Relaxed structures: C2/m CuAl(11-2) on P63/mcm Y5Si3(10-10)

1 cell of CuAl(11-2) on 1 of Y5Si3(10-10), with [1-10] along [0001]; the film is strained by +1.2% and −1.2% in the plane and +0.1% along its normal. The learned potential PET-MAD placed the film on the substrate, for up to three pairs of terminations. DFT then relaxed up to 6 Å on each side of the interface, with the rest of the substrate held and the rest of the film rigid, and the same atoms of each slab alone.

The interface (25 Al, 25 Cu, 12 Si and 20 Y atoms), relaxed in r2SCAN+rVV10:
82
Lattice="6.3778 0 0 0 8.4368 0 0 0 40.32" pbc="T T F"
Y 1.583 2.402 7.363
Y 4.789 6.036 7.366
Si 4.778 3.218 7.555
Si 1.592 5.213 7.561
Y 4.781 1.034 9.198
Y 1.592 7.401 9.2
Y 0.001 4.215 9.896
Y 3.19 4.219 9.895
Si 1.6 1.646 10.184
Si 4.784 6.79 10.187
Si 4.783 2.544 11.857
Si 1.594 5.892 11.858
Y 0 0 12.276
Y 3.189 0 12.276
Y 1.594 3.192 12.933
Y 4.783 5.245 12.933
Si 1.594 0.895 14.712
Y 4.783 2.165 14.712
Y 1.594 6.272 14.712
Si 4.783 7.542 14.712
Y 1.475 3.207 16.458
Y 4.781 5.274 16.556
Y 0.012 8.361 17.08
Y 3.212 0.115 17.17
Si 5.004 2.552 17.587
Si 1.568 5.871 17.573
Si 1.429 1.668 19.002
Y 3.132 3.995 19.317
Si 4.664 6.793 19.269
Y 6.238 4.38 19.928
Y 1.74 7.427 20.081
Y 5.026 1.107 20.216
Cu 1.999 1.955 21.304
Cu 5.696 7.112 21.477
Cu 3.736 5.755 21.722
Al 4.222 3.237 22.093
Al 1.844 4.319 22.226
Al 3.496 8.192 22.377
Al 0.491 0.456 22.713
Cu 1.482 6.641 22.801
Cu 0.112 2.857 23.031
Al 5.719 5.313 23.158
Cu 4.584 1.373 23.756
Al 3.243 5.953 24.341
Al 2.432 2.538 24.38
Cu 2.455 0.056 24.49
Cu 1.093 4.624 24.791
Al 0.603 7.126 25.031
Cu 0.268 1.194 25.148
Al 5.205 3.245 25.22
Cu 5.228 5.669 25.726
Al 4.471 8.194 25.692
Cu 3.167 4.263 26.265
Cu 1.136 2.909 26.832
Al 1.924 0.408 26.858
Al 1.138 5.376 27.251
Cu 6.139 7.487 27.373
Al 5.71 1.517 27.538
Cu 5.28 3.981 27.703
Al 3.904 6.093 27.828
Cu 3.916 0.124 28.239
Al 3.119 2.625 28.217
Cu 1.861 7.194 28.763
Cu 6.165 5.801 29.312
Al 0.586 3.312 29.386
Cu 4.809 1.932 29.843
Al 6.214 8.251 29.801
Al 4.398 4.401 30.065
Cu 3.998 6.882 30.217
Al 2.579 0.512 30.359
Al 1.839 5.536 30.628
Cu 2.591 2.994 30.704
Cu 0.491 1.701 31.337
Cu 4.852 0.279 31.831
Al 5.596 5.994 31.986
Al 4.813 2.75 32.314
Cu 3.436 4.795 32.383
Cu 2.704 1.36 32.657
Al 1.192 3.555 32.735
Al 3.241 7.263 32.764
Al 0.729 8.195 32.754
Cu 1.329 5.897 33.094

The strained slab of C2/m CuAl(11-2) alone (25 Al and 25 Cu atoms), relaxed in r2SCAN+rVV10:
50
Lattice="6.3778 0 0 0 8.4368 0 0 0 25.6" pbc="T T F"
Cu 5.636 7.083 7.022
Cu 3.661 5.724 7.408
Al 3.544 8.178 7.492
Al 4.274 3.327 7.642
Al 1.767 4.316 7.737
Cu 2.309 1.872 7.842
Al 0.268 0.489 8.13
Cu 1.476 6.746 8.064
Al 5.744 5.331 8.633
Cu 0.129 2.874 8.687
Cu 4.481 1.418 9.161
Cu 2.4 0.114 9.762
Al 3.136 6.031 9.821
Al 2.424 2.598 10.167
Cu 1.01 4.659 10.349
Al 0.57 7.156 10.416
Cu 0.172 1.186 10.636
Al 5.139 3.279 10.737
Al 4.389 8.24 11.131
Cu 5.166 5.752 11.183
Cu 3.13 4.359 11.764
Al 1.869 0.476 12.318
Cu 1.081 2.976 12.292
Al 1.083 5.443 12.71
Cu 6.085 7.555 12.832
Al 5.656 1.584 12.998
Cu 5.225 4.049 13.163
Al 3.849 6.16 13.288
Cu 3.862 0.192 13.698
Al 3.064 2.692 13.676
Cu 1.806 7.262 14.222
Al 0.531 3.38 14.845
Cu 6.111 5.869 14.771
Cu 4.755 1.999 15.303
Al 6.159 8.318 15.26
Al 4.343 4.469 15.525
Cu 3.943 6.949 15.677
Al 2.525 0.579 15.818
Al 1.784 5.604 16.088
Cu 2.537 3.062 16.163
Cu 0.436 1.769 16.796
Cu 4.798 0.347 17.29
Al 5.542 6.061 17.445
Al 4.758 2.817 17.774
Cu 3.382 4.862 17.843
Cu 2.649 1.427 18.116
Al 1.137 3.622 18.194
Al 3.187 7.331 18.224
Al 0.675 8.262 18.214
Cu 1.275 5.964 18.553

The interface (25 Al, 25 Cu, 12 Si and 20 Y atoms), relaxed in r2SCAN+rVV10:
82
Lattice="6.3778 0 0 0 8.4368 0 0 0 40.32" pbc="T T F"
Y 1.583 2.402 7.203
Y 4.789 6.036 7.205
Si 4.778 3.218 7.395
Si 1.592 5.213 7.4
Y 4.781 1.034 9.038
Y 1.592 7.401 9.04
Y 0.001 4.215 9.736
Y 3.19 4.219 9.734
Si 1.6 1.646 10.023
Si 4.784 6.79 10.026
Si 4.783 2.544 11.697
Si 1.594 5.892 11.698
Y 0 0 12.116
Y 3.189 0 12.116
Y 1.594 3.192 12.773
Y 4.783 5.245 12.773
Si 1.594 0.895 14.551
Y 4.783 2.165 14.551
Y 1.594 6.272 14.551
Si 4.783 7.542 14.551
Y 1.499 3.176 16.31
Y 4.791 5.268 16.33
Y 3.199 0.072 17.006
Y 0.007 8.364 17
Si 4.971 2.535 17.423
Si 1.575 5.881 17.401
Si 1.529 1.643 18.931
Si 4.711 6.816 18.989
Y 3.191 4.082 19.078
Y 6.339 4.34 19.571
Y 1.663 7.408 20.029
Y 4.931 1.065 20.133
Cu 2.004 2.251 21.17
Cu 4.13 6.066 21.218
Al 4.413 3.578 21.839
Al 2.007 4.722 21.801
Al 0.554 0.674 22.527
Al 6.143 5.832 22.654
Al 4.378 7.938 22.744
Cu 0.33 3.214 22.797
Cu 1.999 7.03 22.75
Cu 4.761 1.758 23.452
Al 3.623 5.604 23.801
Cu 2.631 0.594 24.08
Al 2.619 3.002 24.097
Cu 1.253 5.053 24.518
Al 0.853 7.55 24.792
Cu 0.463 1.622 24.891
Al 5.425 3.655 24.942
Cu 5.414 6.122 25.394
Al 4.628 0.202 25.451
Cu 3.391 4.669 26.021
Cu 1.345 3.365 26.493
Al 2.126 0.902 26.585
Al 1.347 5.802 26.969
Cu 6.348 7.913 27.091
Al 5.919 1.943 27.257
Cu 5.488 4.407 27.422
Al 4.112 6.519 27.547
Al 3.327 3.051 27.935
Cu 4.115 0.553 27.962
Cu 2.064 7.611 28.483
Cu 6.376 6.223 29.028
Al 0.806 3.737 29.093
Al 0.038 0.254 29.502
Cu 5.011 2.367 29.583
Al 4.622 4.816 29.814
Cu 4.163 7.31 29.902
Al 2.762 0.958 30.051
Al 2.043 5.935 30.382
Cu 2.788 3.438 30.466
Cu 0.69 2.141 31.038
Cu 5.043 0.676 31.534
Al 5.829 6.647 31.562
Al 4.927 3.056 32.107
Cu 3.69 5.241 32.128
Cu 2.874 1.692 32.376
Al 0.921 0.224 32.521
Al 3.409 7.665 32.467
Al 1.583 3.828 32.676
Cu 1.502 6.276 32.823
Cu 5.886 4.925 33.224

The strained slab of C2/m CuAl(11-2) alone (25 Al and 25 Cu atoms), relaxed in r2SCAN+rVV10:
50
Lattice="6.3778 0 0 0 8.4368 0 0 0 25.6" pbc="T T F"
Cu 3.87 6.03 7.034
Al 4.488 3.723 7.339
Al 1.956 4.653 7.33
Al 4.004 8.396 7.303
Cu 2.485 2.118 7.448
Cu 1.785 7.137 7.692
Al 0.372 0.698 7.786
Al 6.013 5.948 8.066
Cu 0.356 3.183 8.273
Cu 4.704 1.785 8.761
Cu 2.616 0.489 9.385
Al 3.372 6.341 9.441
Al 2.637 2.977 9.735
Cu 1.197 5.012 9.905
Al 0.83 7.495 10.039
Cu 0.401 1.54 10.257
Al 5.377 3.651 10.314
Al 4.63 0.148 10.713
Cu 5.402 6.111 10.77
Cu 3.361 4.704 11.365
Al 2.114 0.845 11.901
Cu 1.309 3.337 11.878
Al 1.318 5.796 12.304
Cu 6.319 7.908 12.426
Al 5.89 1.937 12.592
Cu 5.46 4.402 12.757
Al 4.083 6.513 12.882
Cu 4.086 0.548 13.297
Al 3.299 3.046 13.27
Cu 2.036 7.605 13.818
Al 0.777 3.731 14.428
Cu 6.347 6.217 14.362
Al 0.009 0.249 14.837
Cu 4.982 2.361 14.918
Al 4.593 4.811 15.148
Cu 4.134 7.305 15.237
Al 2.733 0.952 15.385
Al 2.014 5.93 15.717
Cu 2.76 3.433 15.8
Cu 0.661 2.136 16.373
Cu 5.014 0.671 16.868
Al 5.8 6.641 16.896
Al 4.899 3.051 17.442
Cu 3.661 5.236 17.463
Cu 2.845 1.687 17.711
Al 3.38 7.66 17.801
Al 0.893 0.218 17.856
Al 1.555 3.823 18.01
Cu 1.473 6.271 18.158
Cu 5.857 4.92 18.558

The interface (25 Al, 25 Cu, 12 Si and 20 Y atoms), relaxed in r2SCAN+rVV10:
82
Lattice="6.3778 0 0 0 8.4368 0 0 0 40.32" pbc="T T F"
Y 1.583 2.402 7.369
Y 4.789 6.036 7.371
Si 4.778 3.218 7.561
Si 1.592 5.213 7.566
Y 4.781 1.034 9.204
Y 1.592 7.401 9.206
Y 0.001 4.215 9.902
Y 3.19 4.219 9.9
Si 1.6 1.646 10.189
Si 4.784 6.79 10.192
Si 4.783 2.544 11.863
Si 1.594 5.892 11.864
Y 0 0 12.281
Y 3.189 0 12.281
Y 1.594 3.192 12.939
Y 4.783 5.245 12.939
Si 1.594 0.895 14.717
Y 4.783 2.165 14.717
Y 1.594 6.272 14.717
Si 4.783 7.542 14.717
Y 4.662 5.17 16.439
Y 1.536 3.214 16.562
Y 3.198 0.167 17.062
Y 0.027 8.253 17.139
Si 4.893 2.552 17.619
Si 1.934 5.912 17.713
Si 4.418 6.694 18.838
Si 1.462 1.647 19.099
Y 6.365 4.466 19.501
Y 3.202 3.927 19.944
Y 4.87 0.893 20.09
Y 1.81 7.535 20.255
Cu 4.922 6.587 21.042
Al 1.436 1.807 21.763
Cu 2.713 5.693 22.1
Cu 0.86 4.176 22.163
Al 5.288 2.791 22.332
Cu 5.96 0.315 22.565
Al 0.483 6.494 22.593
Cu 4.909 5.063 23.015
Al 3.906 7.461 23.063
Cu 3.585 1.384 23.278
Al 2.783 3.699 23.486
Cu 1.642 8.319 23.878
Al 0.297 4.496 24.65
Cu 5.87 7.039 24.705
Al 5.899 1.054 24.909
Cu 4.537 3.134 25.083
Al 4.011 5.617 25.246
Al 2.288 1.723 25.498
Cu 3.641 8.094 25.464
Cu 2.295 4.165 26.038
Al 1.503 6.7 25.974
Cu 0.239 2.788 26.53
Cu 4.568 1.421 27.111
Al 5.355 7.358 27.136
Al 4.57 3.888 27.529
Cu 3.193 6 27.651
Al 2.764 0.029 27.817
Cu 2.334 2.494 27.982
Al 0.958 4.605 28.106
Al 0.162 1.123 28.476
Cu 0.966 7.072 28.517
Cu 5.288 5.701 29.015
Cu 3.209 4.308 29.589
Al 4.033 1.861 29.683
Cu 1.867 0.445 30.111
Al 3.257 6.757 30.075
Al 1.393 2.92 30.297
Cu 1.048 5.387 30.5
Al 6.002 7.433 30.641
Cu 6.044 1.456 31.015
Al 5.155 4.357 31.102
Cu 3.922 0.215 31.612
Cu 1.899 7.231 32.118
Al 2.632 4.464 32.274
Al 1.848 1.283 32.581
Cu 0.423 3.32 32.59
Al 4.465 2.31 32.738
Al 4.182 6.577 32.871
Cu 6.122 8.24 32.958
Al 0.264 5.725 33.057

The strained slab of C2/m CuAl(11-2) alone (25 Al and 25 Cu atoms), relaxed in r2SCAN+rVV10:
50
Lattice="6.3778 0 0 0 8.4368 0 0 0 25.6" pbc="T T F"
Cu 5.052 6.761 6.861
Cu 2.871 5.489 7.361
Cu 0.791 4.202 7.861
Al 0.841 6.68 7.933
Al 1.373 1.756 8.082
Cu 5.763 0.279 8.207
Al 5.258 2.74 8.178
Cu 4.964 5.126 8.604
Al 3.602 7.372 8.652
Al 2.831 3.794 9.097
Cu 3.598 1.335 9.159
Cu 1.548 8.333 9.679
Cu 5.874 6.992 10.196
Al 0.264 4.482 10.287
Al 5.867 1.042 10.582
Cu 4.492 3.117 10.806
Al 4.052 5.606 10.901
Cu 3.639 8.076 11.113
Al 2.23 1.74 11.206
Al 1.472 6.688 11.611
Cu 2.269 4.197 11.667
Cu 0.216 2.803 12.216
Cu 4.555 1.423 12.76
Al 5.342 7.36 12.786
Al 4.557 3.89 13.178
Cu 3.18 6.002 13.3
Al 2.751 0.031 13.466
Cu 2.321 2.496 13.631
Al 0.945 4.607 13.756
Al 0.149 1.125 14.125
Cu 0.953 7.074 14.166
Cu 5.276 5.703 14.664
Cu 3.196 4.31 15.239
Al 4.02 1.863 15.332
Al 3.244 6.759 15.724
Cu 1.854 0.447 15.76
Al 1.38 2.922 15.946
Cu 1.036 5.389 16.149
Al 5.989 7.435 16.29
Cu 6.031 1.458 16.664
Al 5.142 4.359 16.751
Cu 3.909 0.217 17.261
Cu 1.887 7.233 17.767
Al 2.619 4.466 17.923
Al 1.835 1.285 18.23
Cu 0.41 3.322 18.239
Al 4.452 2.312 18.387
Al 4.169 6.579 18.52
Cu 6.109 8.242 18.607
Al 0.251 5.727 18.706
